Relaxed point defects in CdMg2Cu3Te6Cs3 (F222)

Each is one defect in a periodic cell, named by the atoms that it adds and removes. Nearby atoms may have rearranged, and its site needn't be the most stable one. Unless it was free, the lattice is the bulk crystal's, which may come from another functional.

One Te vacancy (Cd4Cs12Cu12Mg8Te23, charge +2), loosely relaxed in r2SCAN:
59
Lattice="0 -12.6649 0 -9.5041 -6.3325 -7.9832 9.5041 -6.3325 -7.9832" pbc="T T T"
Cd -0.018 -18.906 -15.9
Cu -0.014 -15.927 -15.854
Te -1.582 -20.636 -14.293
Te 1.62 -17.382 -14.217
Te -1.557 -14.247 -14.181
Cs -1.568 -17.44 -11.928
Cs 4.776 -17.392 -11.933
Cs 4.824 -11.085 -11.864
Cs 1.565 -20.536 -11.834
Cs 1.583 -14.304 -11.817
Cs -1.647 -11.072 -11.827
Te 1.625 -11.106 -9.666
Te -4.726 -17.456 -9.602
Te 1.627 -17.436 -9.604
Te -1.68 -14.243 -9.596
Te 4.792 -14.236 -9.599
Te -4.8 -11.123 -9.571
Te -1.631 -7.888 -9.628
Te 4.822 -7.887 -9.569
Cu -5.889 -6.769 -8.399
Mg -6.018 -15.517 -8.297
Cd 0.005 -15.822 -7.974
Cu 3.223 -15.817 -7.975
Cu -0.001 -12.663 -7.977
Mg 3.19 -12.649 -8.004
Cu 6.29 -12.596 -8.023
Cu -3.187 -9.544 -8
Cd -0.016 -9.532 -8.005
Cu 3.253 -9.48 -7.968
Cu 0.034 -6.343 -7.983
Mg 3.172 -6.341 -7.972
Cu -3.1 -15.835 -7.906
Mg 6.272 -15.83 -7.929
Mg -3.229 -12.695 -7.928
Cu -6.308 -12.582 -7.874
Mg -6.336 -9.56 -7.924
Mg 6.347 -9.476 -7.902
Cu 6.212 -6.382 -7.863
Mg -3.098 -6.34 -7.933
Te 1.636 -14.204 -6.356
Te 4.76 -11.09 -6.357
Te -4.761 -7.904 -6.361
Te 1.604 -7.915 -6.363
Te -1.6 -17.435 -6.297
Te 4.741 -17.432 -6.326
Te -4.835 -14.303 -6.262
Te -1.633 -11.125 -6.342
Cs -1.538 -14.251 -4.118
Cs 4.764 -14.274 -4.056
Cs -1.565 -7.895 -4.079
Cs 4.725 -7.921 -4.077
Cs 1.576 -11.076 -4.022
Cs 1.576 -4.741 -4.041
Te -1.584 -10.96 -1.659
Te 1.582 -7.893 -1.66
Te 1.667 -1.613 -1.655
Te -1.581 -4.641 -1.619
Cu -0.414 -9 -0.414
Cd -0.426 -0.394 -0.388

One Te vacancy (Cd4Cs12Cu12Mg8Te23), relaxed in r2SCAN:
59
Lattice="0 -12.6649 0 -9.5041 -6.3325 -7.9832 9.5041 -6.3325 -7.9832" pbc="T T T"
Te -1.368 -14.016 -14.408
Te -1.572 -20.685 -14.344
Te 1.62 -17.4 -14.311
Cs -1.562 -17.366 -12.043
Cs 1.543 -20.555 -11.911
Cs 1.565 -14.293 -11.933
Cs -1.634 -11.087 -11.915
Cs 4.806 -11.107 -11.895
Te 1.61 -11.109 -9.659
Te 1.616 -17.451 -9.625
Te -4.783 -17.392 -9.618
Te 4.756 -14.256 -9.604
Te -1.666 -14.244 -9.604
Te -4.792 -11.132 -9.579
Te -1.65 -7.884 -9.643
Te 4.786 -7.903 -9.588
Cu -6.226 -19.132 -8.232
Mg -3.197 -18.975 -8
Cu 6.384 -18.972 -7.981
Cu -3.251 -15.866 -7.954
Mg 6.335 -15.89 -8.024
Cd -0.006 -15.84 -7.969
Cu 3.212 -15.826 -7.976
Cd -9.481 -12.671 -7.997
Cu -6.331 -12.721 -7.953
Cu -0.026 -12.667 -8.003
Cu 6.326 -12.666 -8.023
Mg 3.215 -12.624 -7.992
Mg -6.389 -9.494 -8.031
Cu -3.241 -9.52 -8
Cd -0.074 -9.547 -7.997
Cu 3.255 -9.486 -7.997
Cu -9.475 -9.405 -7.965
Cu 0 -6.349 -7.984
Mg 3.182 -6.348 -7.978
Mg -6.688 -16.201 -7.883
Mg -3.33 -12.81 -7.932
Mg 6.488 -9.343 -7.929
Cd -8.787 -18.283 -7.617
Te 4.727 -17.414 -6.359
Te -4.966 -14.47 -6.368
Te 1.62 -14.178 -6.366
Te -1.715 -11.178 -6.365
Te 4.844 -11.03 -6.404
Te -4.821 -7.875 -6.395
Te 1.592 -7.939 -6.369
Te -1.618 -17.47 -6.322
Cs -1.571 -14.256 -3.987
Cs 4.719 -14.245 -3.992
Cs -4.738 -11.11 -3.989
Cs 1.554 -11.092 -4.015
Cs -1.568 -7.958 -3.969
Cs 4.8 -7.918 -4.047
Cs 1.564 -4.742 -3.975
Te 1.645 -7.981 -1.655
Te -1.565 -11.111 -1.627
Te -1.59 -4.704 -1.619
Te 1.548 -1.561 -1.631
Cu -0.127 -9.387 -0.253

One Te vacancy (Cd4Cs12Cu12Mg8Te23, charge -2), loosely relaxed in r2SCAN:
59
Lattice="0 -12.6649 0 -9.5041 -6.3325 -7.9832 9.5041 -6.3325 -7.9832" pbc="T T T"
Cd 1.029 -23.921 -14.849
Te 1.703 -17.524 -14.358
Te -1.598 -14.177 -14.416
Te -1.874 -20.512 -14.35
Cs -1.367 -17.347 -12.265
Cs 1.494 -20.701 -12.182
Cs 1.531 -14.244 -12.174
Cs -1.693 -11.022 -12.096
Te -4.276 -17.193 -10.061
Te 1.569 -17.505 -9.689
Te 4.617 -14.246 -9.673
Te -1.48 -14.096 -9.693
Te 1.588 -11.049 -9.72
Te -4.749 -11.168 -9.601
Te 4.718 -7.957 -9.631
Te -1.716 -7.859 -9.627
Te -7.789 -14.571 -9.362
Cu 6.383 -19.03 -8.056
Mg 6.206 -15.862 -8.078
Cu -3.023 -15.791 -8.141
Cu 9.386 -9.329 -8.05
Mg -3.481 -18.88 -8.045
Mg -5.958 -16.478 -7.993
Cd -0.069 -15.895 -8.019
Cu 3.09 -15.838 -8.033
Cu 9.122 -15.667 -8.004
Cd -9.486 -12.771 -7.989
Mg -3.153 -12.742 -7.975
Cu 0.027 -12.59 -8.026
Mg 3.077 -12.65 -8.03
Cu 6.093 -12.631 -8.019
Cu -3.144 -9.6 -8.005
Mg -6.318 -9.532 -8.007
Cd -0.095 -9.502 -8.038
Cu 3.153 -9.472 -8.018
Cu -0.061 -6.369 -7.994
Mg 3.134 -6.374 -8.021
Cu -6.197 -12.816 -7.938
Mg 6.327 -9.467 -7.925
Cu -6.342 -6.361 -7.629
Te -1.655 -17.523 -6.364
Te 4.62 -17.386 -6.408
Te -4.669 -14.44 -6.407
Te 1.553 -14.233 -6.358
Te 4.629 -11.054 -6.403
Te 1.556 -7.905 -6.353
Te -1.588 -11.19 -6.314
Te -4.652 -8.103 -6.321
Cs 4.777 -7.812 -4.137
Cs -4.782 -4.849 -4.085
Cs -4.715 -11.198 -3.969
Cs 4.632 -14.221 -3.91
Cs -1.527 -8 -3.903
Cs 1.537 -4.752 -3.858
Cs -1.513 -14.255 -3.827
Cs 1.599 -11.148 -3.821
Te -1.637 -11.069 -1.578
Te -1.638 -4.786 -1.605
Te 1.607 -1.473 -1.371

One Te vacancy (Cd4Cs12Cu12Mg8Te23, charge -4), relaxed in r2SCAN:
59
Lattice="0 -12.6649 0 -9.5041 -6.3325 -7.9832 9.5041 -6.3325 -7.9832" pbc="T T T"
Te -1.685 -14.111 -14.421
Cd 1.255 -11.429 -14.375
Te -1.876 -20.418 -14.295
Te 1.807 -17.691 -14.282
Cs -1.396 -17.3 -12.253
Cs 1.481 -20.834 -12.249
Cs 1.562 -14.441 -12.101
Cs -1.646 -10.991 -12.07
Cs -4.856 -20.525 -11.873
Cs 4.811 -17.587 -11.891
Te -4.335 -17.128 -10.128
Te 1.548 -17.501 -9.657
Te -1.495 -14.116 -9.71
Te 1.538 -11.07 -9.687
Te 4.635 -14.221 -9.62
Te -4.653 -11.09 -9.611
Te 4.634 -7.956 -9.636
Te -1.761 -7.768 -9.556
Te -7.875 -7.827 -9.252
Cu -8.848 -16.167 -8.366
Cu 9.052 -9.063 -8.325
Cu -3.09 -15.81 -8.179
Mg -6.257 -16.634 -8.052
Mg 6.348 -15.8 -8.053
Cu -6.144 -12.815 -8.097
Cu 6.373 -18.893 -8.042
Mg -3.742 -18.8 -7.959
Cd -0.126 -15.909 -8.009
Cu 3.109 -15.828 -8.03
Cd -9.469 -12.813 -7.993
Mg -3.169 -12.755 -7.967
Cu 0.025 -12.643 -8.027
Mg 3.049 -12.639 -8.007
Cu -3.033 -9.645 -7.974
Cd -0.108 -9.454 -8.017
Cu 3.028 -9.475 -7.999
Mg 3.12 -6.349 -7.988
Cu 6.06 -12.572 -7.935
Mg -6.295 -9.59 -7.894
Mg 6.217 -9.429 -7.897
Cu -0.081 -6.361 -7.938
Cu -6.259 -6.512 -7.263
Te -4.76 -14.496 -6.535
Te -1.724 -17.52 -6.358
Te 4.662 -17.343 -6.428
Te 1.545 -14.271 -6.357
Te 4.534 -11.014 -6.357
Te -1.519 -11.256 -6.304
Te 1.54 -7.858 -6.307
Te -4.5 -8.303 -6.198
Cs 4.753 -7.746 -4.093
Cs -4.887 -4.908 -4.136
Cs -1.508 -7.943 -3.89
Cs -1.594 -14.258 -3.845
Cs 1.504 -4.558 -3.849
Cs 1.587 -11.15 -3.709
Te 1.706 -7.762 -1.851
Te -1.577 -11.035 -1.607
Te -1.723 -4.716 -1.567

One Te vacancy (Cd4Cs12Cu12Mg8Te23, charge -3, atomic moments summing to 0.3 μB), relaxed in r2SCAN:
59
Lattice="0 -12.6649 0 -9.5041 -6.3325 -7.9832 9.5041 -6.3325 -7.9832" pbc="T T T"
Cd 0.033 -19.129 -15.935
Cd 1.188 -24.05 -14.476
Te -1.643 -14.111 -14.41
Te -1.863 -20.437 -14.284
Te 1.803 -17.669 -14.264
Cs 1.475 -20.768 -12.153
Cs -1.398 -17.306 -12.242
Cs 1.564 -14.384 -12.092
Cs -1.667 -10.984 -12.042
Cs -4.862 -20.532 -11.878
Cs 4.825 -17.555 -11.901
Te -4.356 -17.137 -10.106
Te 1.561 -17.492 -9.661
Te -1.498 -14.119 -9.7
Te 1.547 -11.067 -9.672
Te 4.653 -14.227 -9.626
Te -4.691 -11.12 -9.6
Te 4.673 -7.95 -9.631
Te -1.757 -7.783 -9.57
Te -7.889 -7.832 -9.307
Cu 9.06 -9.07 -8.325
Cu -3.082 -15.805 -8.172
Mg -6.217 -16.538 -8.061
Cu 6.368 -18.912 -8.001
Mg -3.658 -18.808 -7.989
Cd -0.112 -15.908 -8.005
Cu 3.125 -15.833 -8.034
Mg 6.347 -15.809 -8.04
Cu -6.129 -12.799 -7.994
Mg -3.177 -12.767 -7.965
Mg 3.072 -12.651 -8.006
Cu 0.023 -12.645 -8.012
Cu -3.074 -9.623 -7.985
Cd -0.123 -9.461 -8.017
Cu 3.072 -9.467 -8.005
Cu -0.076 -6.358 -7.95
Mg 3.131 -6.35 -7.995
Cu 6.075 -12.591 -7.934
Mg -6.323 -9.584 -7.916
Mg 6.255 -9.43 -7.897
Cu -6.291 -6.446 -7.466
Te -4.741 -14.51 -6.486
Te -1.706 -17.526 -6.352
Te 4.662 -17.35 -6.417
Te 1.554 -14.271 -6.356
Te 4.567 -11.017 -6.368
Te -1.558 -11.235 -6.31
Te 1.543 -7.874 -6.327
Te -4.563 -8.217 -6.245
Cs 4.765 -7.76 -4.108
Cs -4.883 -4.898 -4.132
Cs -1.574 -14.277 -3.869
Cs -1.509 -7.961 -3.891
Cs 1.579 -11.161 -3.818
Cs 1.522 -4.659 -3.828
Te 1.742 -7.94 -1.675
Te -1.584 -11.068 -1.601
Te -1.678 -4.741 -1.568
Cu 0.392 -9.792 -0.397

One Te vacancy (Cd4Cs12Cu12Mg8Te23, charge -1, atomic moments summing to 0.4 μB), loosely relaxed in r2SCAN:
59
Lattice="0 -12.6649 0 -9.5041 -6.3325 -7.9832 9.5041 -6.3325 -7.9832" pbc="T T T"
Cd 0.053 -18.991 -15.912
Cd 0.809 -24.289 -15.189
Te -1.488 -14.057 -14.428
Te -1.742 -20.552 -14.331
Te 1.762 -17.542 -14.249
Cs -1.512 -17.341 -12.12
Cs 1.568 -14.293 -12.063
Cs 1.534 -20.663 -12.026
Cs -1.649 -11.051 -12.016
Te -4.599 -17.411 -9.753
Te 1.603 -17.472 -9.658
Te -1.589 -14.208 -9.658
Te 1.604 -11.117 -9.697
Te -1.626 -7.907 -9.663
Te 4.714 -14.246 -9.628
Te -4.769 -11.155 -9.583
Te 4.747 -7.929 -9.618
Cu -3.146 -15.878 -8.052
Cu 9.231 -15.665 -8.076
Cu -6.332 -18.983 -8.015
Mg -3.203 -19.001 -8.027
Cu 6.37 -18.946 -8.019
Cd -0.019 -15.868 -7.998
Mg 6.297 -15.876 -8.042
Cu 3.169 -15.829 -7.997
Mg -3.245 -12.795 -7.963
Cu -0.001 -12.643 -8.017
Mg 3.162 -12.642 -8.008
Cu 6.202 -12.638 -7.967
Cd -0.056 -9.555 -8.011
Mg -6.406 -9.543 -8.003
Cu -3.211 -9.543 -8.008
Cu 3.208 -9.477 -8.007
Cu 0.004 -6.373 -7.99
Mg 3.163 -6.361 -8.001
Mg -6.4 -16.281 -7.897
Cu -6.232 -12.79 -7.917
Mg 6.369 -9.389 -7.912
Te 4.684 -17.406 -6.385
Te -4.78 -14.502 -6.382
Te 1.594 -14.206 -6.369
Te -1.656 -11.19 -6.353
Te 4.723 -11.028 -6.38
Te -4.756 -7.942 -6.418
Te 1.589 -7.936 -6.36
Te -1.593 -17.513 -6.337
Cs -4.676 -11.135 -3.951
Cs 4.787 -7.907 -4.029
Cs -4.711 -4.828 -3.989
Cs -1.542 -14.256 -3.944
Cs 4.687 -14.267 -3.946
Cs 1.56 -11.116 -3.919
Cs -1.543 -7.992 -3.941
Cs 1.562 -4.757 -3.913
Te -1.58 -11.08 -1.611
Te -1.603 -4.729 -1.594
Te 1.605 -1.55 -1.577
Te 1.661 -8.079 -1.513
Cu -0.343 -2.747 -0.356

One Te vacancy (Cd4Cs12Cu12Mg8Te23, charge +1, atomic moments summing to 0.6 μB), relaxed in r2SCAN:
59
Lattice="0 -12.6649 0 -9.5041 -6.3325 -7.9832 9.5041 -6.3325 -7.9832" pbc="T T T"
Te -1.333 -13.981 -14.406
Te -1.53 -20.724 -14.337
Te 1.606 -17.395 -14.294
Cs -1.55 -17.367 -12.017
Cs 4.745 -17.436 -11.974
Cs 1.548 -20.531 -11.859
Cs 1.569 -14.299 -11.878
Cs -1.656 -11.089 -11.857
Cs 4.836 -11.094 -11.852
Te -4.78 -17.408 -9.623
Te 1.617 -17.435 -9.609
Te -1.675 -14.25 -9.59
Te 4.79 -14.258 -9.59
Te -4.824 -11.129 -9.574
Te 1.617 -11.108 -9.646
Te -1.656 -7.883 -9.635
Te 4.795 -7.887 -9.576
Cu -6.213 -19.143 -8.244
Mg -3.183 -18.971 -7.987
Cu 6.374 -18.989 -7.975
Mg -6.635 -16.157 -7.957
Cu -3.245 -15.859 -7.952
Mg 6.329 -15.9 -7.996
Cd -0.008 -15.83 -7.962
Cu 3.212 -15.824 -7.968
Cd -9.479 -12.661 -7.973
Cu -0.042 -12.665 -7.995
Mg 3.235 -12.626 -7.988
Cu 6.354 -12.65 -8.029
Cd -0.083 -9.554 -8.001
Mg -6.387 -9.509 -7.992
Cu -3.252 -9.519 -8.02
Cu 3.266 -9.483 -7.995
Cu -9.485 -9.4 -7.97
Cu 0.005 -6.34 -7.979
Mg 3.171 -6.344 -7.968
Mg -3.349 -12.809 -7.934
Cu -6.349 -12.71 -7.94
Mg 6.499 -9.332 -7.937
Cd -8.891 -18.393 -7.802
Te 4.731 -17.423 -6.351
Te -4.992 -14.484 -6.369
Te 1.621 -14.17 -6.365
Te -1.737 -11.168 -6.37
Te 4.88 -11.026 -6.407
Te 1.587 -7.953 -6.375
Te -4.84 -7.846 -6.391
Te -1.616 -17.458 -6.322
Cs 1.558 -11.086 -4.055
Cs 4.795 -7.92 -4.052
Cs -1.576 -14.266 -4.028
Cs 4.734 -14.256 -4.016
Cs -1.578 -7.959 -4.001
Cs 1.565 -4.764 -4.024
Te 1.626 -7.982 -1.653
Te -1.567 -11.126 -1.625
Te -1.555 -4.688 -1.61
Te 1.556 -1.573 -1.625
Cu -0.147 -9.377 -0.27

One Te vacancy (Cd4Cs12Cu12Mg8Te23, charge +2), relaxed in HSE06:
59
Lattice="0 -12.6649 0 -9.5041 -6.3325 -7.9832 9.5041 -6.3325 -7.9832" pbc="T T T"
Cd -0.012 -18.913 -15.895
Cu -0.005 -15.922 -15.853
Te -1.565 -20.658 -14.283
Te 1.622 -17.383 -14.208
Te -1.564 -14.239 -14.205
Cs -1.568 -17.438 -11.928
Cs 4.769 -17.397 -11.936
Cs 4.839 -11.083 -11.851
Cs 1.57 -20.524 -11.827
Cs 1.587 -14.32 -11.808
Cs -1.663 -11.081 -11.818
Te 1.626 -11.107 -9.678
Te -4.712 -17.45 -9.619
Te 1.628 -17.436 -9.626
Te -1.674 -14.241 -9.607
Te 4.792 -14.237 -9.603
Te -4.791 -11.113 -9.577
Te -1.636 -7.892 -9.628
Te 4.809 -7.891 -9.579
Cu -5.924 -6.734 -8.388
Mg -6.028 -15.532 -8.293
Cd 0.013 -15.826 -7.979
Cu 3.208 -15.818 -7.98
Cu -0.002 -12.662 -7.983
Mg 3.191 -12.649 -8.006
Cu 6.298 -12.61 -8.012
Cu -3.186 -9.533 -7.992
Cd -0.007 -9.528 -8.003
Cu 3.237 -9.485 -7.97
Cu 0.033 -6.341 -7.986
Mg 3.169 -6.337 -7.976
Cu -3.097 -15.842 -7.91
Mg 6.267 -15.833 -7.921
Mg -3.22 -12.69 -7.938
Cu -6.311 -12.582 -7.882
Mg -6.331 -9.557 -7.918
Mg 6.342 -9.479 -7.917
Mg -3.102 -6.339 -7.925
Cu 6.199 -6.379 -7.848
Te 1.632 -14.2 -6.352
Te 1.61 -7.915 -6.352
Te -1.594 -17.432 -6.29
Te 4.728 -17.426 -6.309
Te -4.82 -14.293 -6.265
Te -1.64 -11.119 -6.334
Te 4.766 -11.092 -6.348
Te -4.783 -7.888 -6.343
Cs -1.554 -14.258 -4.135
Cs 4.772 -14.273 -4.068
Cs -1.57 -7.893 -4.085
Cs 4.736 -7.911 -4.081
Cs 1.576 -11.075 -4.037
Cs 1.579 -4.744 -4.043
Te -1.621 -10.976 -1.674
Te 1.584 -7.885 -1.67
Te 1.656 -1.632 -1.659
Te -1.585 -4.655 -1.616
Cu -0.383 -9.062 -0.401
Cd -0.37 -0.339 -0.359

One Te vacancy (Cd4Cs12Cu12Mg8Te23, charge +1, atomic moments summing to 0.4 μB), relaxed in HSE06:
59
Lattice="0 -12.6649 0 -9.5041 -6.3325 -7.9832 9.5041 -6.3325 -7.9832" pbc="T T T"
Cd 0.014 -18.975 -15.937
Cu 0.02 -15.755 -15.944
Te -1.368 -14.022 -14.384
Te -1.509 -20.729 -14.307
Te 1.618 -17.389 -14.258
Cs -1.547 -17.39 -12.007
Cs 4.739 -17.43 -11.97
Cs 1.555 -20.539 -11.841
Cs 1.572 -14.315 -11.836
Cs -1.67 -11.091 -11.824
Cs 4.834 -11.092 -11.835
Te -4.763 -17.416 -9.643
Te 1.616 -17.448 -9.613
Te 4.792 -14.252 -9.59
Te -1.678 -14.248 -9.597
Te -4.82 -11.128 -9.579
Te 1.619 -11.116 -9.648
Te -1.657 -7.892 -9.626
Te 4.804 -7.895 -9.588
Cu -6.185 -19.165 -8.281
Mg -6.524 -16.041 -8.03
Mg 6.324 -15.871 -7.964
Cd -0.005 -15.832 -7.964
Cu 3.207 -15.826 -7.966
Cu -0.034 -12.67 -7.99
Mg 3.232 -12.629 -7.987
Cu 6.349 -12.637 -8.03
Mg -6.374 -9.514 -7.971
Cu -3.241 -9.518 -8.011
Cd -0.059 -9.549 -7.989
Cu 3.251 -9.486 -7.994
Mg -3.178 -6.32 -7.965
Cu 0.002 -6.344 -7.973
Mg 3.185 -6.346 -7.972
Cu 6.358 -6.317 -7.962
Cd -9.072 -18.566 -7.902
Cu -3.224 -15.859 -7.95
Mg -3.33 -12.782 -7.936
Cu -6.353 -12.7 -7.94
Mg 6.481 -9.359 -7.939
Te -4.965 -14.454 -6.36
Te 1.626 -14.174 -6.357
Te -1.726 -11.158 -6.357
Te 4.867 -11.036 -6.394
Te 1.6 -7.937 -6.361
Te -4.854 -7.834 -6.363
Te -1.618 -17.45 -6.305
Te 4.733 -17.421 -6.331
Cs 1.563 -11.079 -4.079
Cs 4.784 -7.921 -4.052
Cs -1.577 -14.256 -4.03
Cs 4.757 -14.256 -4.038
Cs -1.587 -7.94 -4.025
Cs 1.569 -4.753 -4.039
Te -1.6 -11.098 -1.657
Te 1.615 -7.964 -1.677
Te 1.576 -1.595 -1.663
Te -1.561 -4.676 -1.63
Cu -0.167 -9.353 -0.301

One Te vacancy (Cd4Cs12Cu12Mg8Te23), relaxed in HSE06:
59
Lattice="0 -12.6649 0 -9.5041 -6.3325 -7.9832 9.5041 -6.3325 -7.9832" pbc="T T T"
Te -1.369 -14.017 -14.407
Te -1.566 -20.683 -14.329
Te 1.623 -17.399 -14.296
Cs -1.56 -17.369 -12.04
Cs 1.544 -20.55 -11.911
Cs 1.569 -14.305 -11.925
Cs -1.647 -11.088 -11.91
Cs 4.812 -11.107 -11.886
Te 1.609 -11.106 -9.658
Te -4.776 -17.382 -9.622
Te 1.609 -17.443 -9.633
Te -1.661 -14.25 -9.6
Te 4.756 -14.246 -9.604
Te -4.787 -11.133 -9.581
Te -1.648 -7.89 -9.641
Te 4.791 -7.909 -9.595
Cu -6.217 -19.13 -8.233
Mg -3.195 -18.979 -7.999
Cu 6.388 -18.975 -7.976
Cu -3.244 -15.866 -7.955
Mg 6.338 -15.888 -8.026
Cd -0.008 -15.842 -7.973
Cu 3.208 -15.826 -7.977
Cd -9.481 -12.663 -7.994
Cu -6.336 -12.715 -7.954
Cu -0.024 -12.669 -8.001
Cu 6.333 -12.664 -8.018
Mg 3.213 -12.628 -7.994
Mg -6.387 -9.495 -8.033
Cu -3.237 -9.52 -7.999
Cd -0.068 -9.545 -7.996
Cu 3.249 -9.484 -7.997
Cu -9.474 -9.4 -7.964
Cu 0.002 -6.349 -7.985
Mg 3.183 -6.346 -7.98
Mg -6.676 -16.189 -7.909
Mg -3.323 -12.803 -7.937
Mg 6.48 -9.351 -7.926
Cd -8.823 -18.32 -7.653
Te 4.732 -17.409 -6.354
Te -4.972 -14.472 -6.382
Te 1.616 -14.185 -6.364
Te -1.713 -11.174 -6.365
Te 4.835 -11.039 -6.403
Te -4.821 -7.879 -6.388
Te 1.589 -7.943 -6.366
Te -1.615 -17.463 -6.326
Cs -1.567 -14.253 -3.974
Cs 4.719 -14.248 -3.995
Cs -4.742 -11.109 -3.985
Cs 1.553 -11.093 -4.013
Cs -1.574 -7.959 -3.97
Cs 4.793 -7.918 -4.043
Cs 1.569 -4.741 -3.974
Te 1.655 -7.972 -1.658
Te -1.562 -11.133 -1.623
Te -1.604 -4.691 -1.627
Te 1.543 -1.555 -1.631
Cu -0.129 -9.381 -0.255

One Te vacancy (Cd4Cs12Cu12Mg8Te23, charge -1, atomic moments summing to 0.3 μB), relaxed in HSE06:
59
Lattice="0 -12.6649 0 -9.5041 -6.3325 -7.9832 9.5041 -6.3325 -7.9832" pbc="T T T"
Cd 0.045 -18.952 -15.917
Cd 0.788 -24.315 -15.177
Te -1.52 -14.092 -14.393
Te -1.731 -20.546 -14.329
Te 1.758 -17.53 -14.232
Cs -1.521 -17.35 -12.108
Cs 1.548 -20.643 -12.042
Cs 1.569 -14.31 -12.047
Cs -1.682 -11.069 -12.006
Te -4.589 -17.417 -9.775
Te 1.61 -17.474 -9.666
Te -1.6 -14.224 -9.656
Te 1.605 -11.124 -9.701
Te -1.622 -7.916 -9.664
Te 4.714 -14.237 -9.634
Te -4.768 -11.158 -9.581
Te 4.749 -7.933 -9.624
Cu 9.215 -15.643 -8.113
Cu -6.301 -18.98 -8.043
Mg -3.185 -19.01 -8.028
Cu 6.387 -18.957 -8.004
Cu -3.158 -15.883 -8.045
Cd -0.013 -15.87 -8
Mg 6.292 -15.87 -8.044
Cu 3.168 -15.83 -7.997
Mg -3.236 -12.789 -7.96
Cu -0.005 -12.661 -8.016
Mg 3.157 -12.65 -8.008
Cu 6.222 -12.636 -7.976
Cd -0.038 -9.552 -8.009
Mg -6.399 -9.54 -8.007
Cu -3.209 -9.543 -8.007
Cu 3.199 -9.485 -8.008
Cu 0.006 -6.37 -7.993
Mg 3.172 -6.359 -8.002
Mg -6.37 -16.25 -7.933
Cu -6.248 -12.782 -7.911
Mg 6.356 -9.41 -7.904
Te 4.688 -17.404 -6.373
Te -4.781 -14.484 -6.37
Te 1.593 -14.215 -6.361
Te -1.657 -11.183 -6.352
Te 4.709 -11.052 -6.373
Te -4.759 -7.937 -6.402
Te 1.597 -7.931 -6.354
Te -1.599 -17.505 -6.338
Cs 4.691 -14.268 -3.951
Cs -4.698 -11.135 -3.958
Cs 4.79 -7.927 -4.025
Cs -4.709 -4.818 -3.995
Cs -1.543 -14.247 -3.945
Cs 1.562 -11.125 -3.908
Cs -1.558 -7.985 -3.946
Cs 1.571 -4.751 -3.916
Te -1.58 -11.094 -1.604
Te -1.616 -4.721 -1.613
Te 1.618 -1.536 -1.592
Te 1.654 -8.062 -1.516
Cu -0.324 -2.737 -0.34

One Te vacancy (Cd4Cs12Cu12Mg8Te23, charge -2), relaxed in HSE06:
59
Lattice="0 -12.6649 0 -9.5041 -6.3325 -7.9832 9.5041 -6.3325 -7.9832" pbc="T T T"
Cd 1.011 -23.929 -14.8
Te -1.607 -14.19 -14.388
Te -1.871 -20.498 -14.344
Te 1.705 -17.517 -14.329
Cs 1.499 -20.688 -12.168
Cs -1.404 -17.355 -12.242
Cs 1.524 -14.266 -12.155
Cs -1.729 -11.034 -12.079
Te -4.304 -17.228 -10.072
Te 1.578 -17.497 -9.69
Te 4.619 -14.236 -9.681
Te -1.503 -14.13 -9.695
Te 1.582 -11.067 -9.719
Te -4.744 -11.18 -9.608
Te 4.724 -7.961 -9.639
Te -1.712 -7.868 -9.63
Te -7.804 -14.572 -9.354
Cu -3.04 -15.801 -8.153
Mg -3.417 -18.894 -8.053
Mg 6.206 -15.86 -8.081
Cu 9.384 -9.287 -8.07
Cu 6.407 -19.026 -8.041
Mg -5.978 -16.442 -7.988
Cd -0.045 -15.887 -8.018
Cu 3.109 -15.839 -8.027
Cu 9.095 -15.669 -8.023
Cd -9.492 -12.731 -7.983
Mg -3.153 -12.742 -7.974
Mg 3.084 -12.652 -8.032
Cu 0.014 -12.613 -8.021
Cu 6.113 -12.626 -8.035
Cu -3.156 -9.593 -8.011
Mg -6.321 -9.545 -8.014
Cd -0.079 -9.499 -8.033
Cu 3.154 -9.482 -8.019
Cu -0.055 -6.366 -7.995
Mg 3.148 -6.369 -8.023
Cu -6.215 -12.821 -7.935
Mg 6.322 -9.471 -7.92
Cu -6.328 -6.359 -7.655
Te -1.661 -17.507 -6.365
Te 4.635 -17.393 -6.391
Te -4.662 -14.432 -6.403
Te 1.563 -14.236 -6.36
Te 4.626 -11.066 -6.393
Te 1.57 -7.904 -6.354
Te -1.596 -11.172 -6.324
Te -4.655 -8.075 -6.325
Cs 4.784 -7.866 -4.108
Cs -4.771 -4.834 -4.099
Cs -4.716 -11.186 -3.976
Cs 4.648 -14.231 -3.918
Cs -1.543 -7.998 -3.91
Cs 1.549 -4.743 -3.861
Cs -1.515 -14.246 -3.825
Cs 1.593 -11.141 -3.814
Te -1.656 -11.075 -1.61
Te -1.635 -4.763 -1.627
Te 1.628 -1.483 -1.415
